Relaxed point defects in IrY2O6 (P321)

Each is one defect in a periodic cell, named by the atoms that it adds and removes. Nearby atoms may have rearranged, and its site needn't be the most stable one. Unless it was free, the lattice is the bulk crystal's, which may come from another functional.

One O vacancy (Ir12O71Y24, net moment 2 μB), relaxed in r2SCAN:
107
Lattice="4.5077 -7.8076 0 -9.0154 0 0 13.5231 -7.8076 -20.7282" pbc="T T T"
Ir 4.632 -7.907 -20.714
O 12.364 -13.849 -19.354
O 13.61 -11.487 -19.373
O 12.516 -8.911 -19.434
O 6.025 -8.002 -19.426
O 10.228 -11.5 -19.324
O 7.522 -10.981 -19.276
O 15.135 -13.774 -19.211
O 9.271 -8.9 -19.246
Y 10.477 -13.475 -18.212
Ir 13.658 -13.026 -18.198
Ir 9.012 -10.486 -18.166
Y 5.748 -9.939 -18.221
Y 11.007 -7.93 -18.14
O 12.114 -12.421 -17.158
O 8.939 -12.12 -17.142
O 5.802 -12.004 -17.074
O 9.271 -6.785 -17.075
O 10.445 -9.825 -17.049
O 7.711 -9.603 -17.046
O 3.265 -6.915 -16.654
O 4.393 -9.423 -16.589
O 5.987 -7.155 -16.607
Y 7.336 -12.676 -15.579
Y 11.885 -10.835 -15.556
Y 7.952 -7.817 -15.559
Ir 4.532 -7.825 -15.53
O 3.248 -8.782 -14.471
O 4.321 -6.249 -14.452
O 5.997 -8.426 -14.435
O 4.51 -11.445 -14.115
O 10.312 -11.359 -14.052
O 1.413 -5.964 -14.129
O 7.703 -6.019 -14.148
O 7.601 -11.063 -14.041
O 9.209 -8.853 -14.039
Y 1.961 -7.819 -12.964
Y 5.825 -5.591 -12.973
Ir 0.032 -5.217 -13.003
Ir 9.044 -10.425 -12.933
Y 5.831 -10.046 -12.948
O 5.809 -12.099 -11.892
O 0.181 -6.79 -11.91
O 7.601 -4.578 -11.903
O 8.997 -11.997 -11.812
O 10.435 -9.683 -11.823
O 7.714 -9.591 -11.805
O 4.336 -9.385 -11.463
O 5.975 -7.183 -11.461
O 3.241 -6.862 -11.451
Y 2.821 -10.771 -10.362
Ir 4.518 -7.811 -10.369
Y 7.926 -7.795 -10.355
Y 2.822 -4.853 -10.352
O 3.231 -8.74 -9.287
O 5.97 -8.461 -9.293
O 4.36 -6.231 -9.283
O -1.34 -6.022 -8.908
O 1.395 -5.94 -8.908
O -0.039 -3.624 -8.917
O 7.58 -11.043 -8.821
O 0.167 -8.816 -8.822
O 5.793 -3.495 -8.818
Ir 0.004 -5.195 -7.785
Ir 9.012 -10.384 -7.721
Y 5.783 -10.025 -7.75
Y 1.953 -7.793 -7.749
Y 5.792 -5.544 -7.748
O 0.174 -6.757 -6.675
O -1.437 -4.538 -6.687
O 1.274 -4.257 -6.681
O 1.353 -9.61 -6.581
O 7.661 -9.575 -6.602
O 4.486 -4.133 -6.578
O 4.257 -9.323 -6.32
O 5.978 -7.165 -6.283
O 3.26 -6.756 -6.309
Y -1.085 -7.831 -5.155
Ir 4.486 -7.756 -5.216
Y -1.748 -2.91 -5.164
Y 2.81 -4.788 -5.138
O 3.15 -8.651 -4.165
O 5.93 -8.44 -4.15
O 4.354 -6.197 -4.094
O -1.303 -6.044 -3.698
O -0.093 -3.566 -3.712
O 1.469 -5.864 -3.603
O -3.268 -3.491 -3.605
O 2.993 -3.129 -3.642
O 0.158 -8.772 -3.528
Ir -0.005 -5.146 -2.61
Y -3.233 -5.594 -2.522
Ir -4.573 -2.584 -2.514
Y 1.179 -2.035 -2.504
Y 2.048 -7.844 -2.414
O -1.487 -4.554 -1.504
O -4.639 -4.214 -1.459
O 1.13 -4.052 -1.473
O 0.292 -6.668 -1.431
O -0.663 -1.307 -1.375
O -5.94 -1.852 -1.343
O -3.271 -1.836 -1.298
O -2.938 -7.346 -1.216
O 3.321 -6.753 -0.849
Y -1.003 -7.825 -0.065
Y 2.625 -4.707 -0.105
Y -1.709 -2.922 -0.004
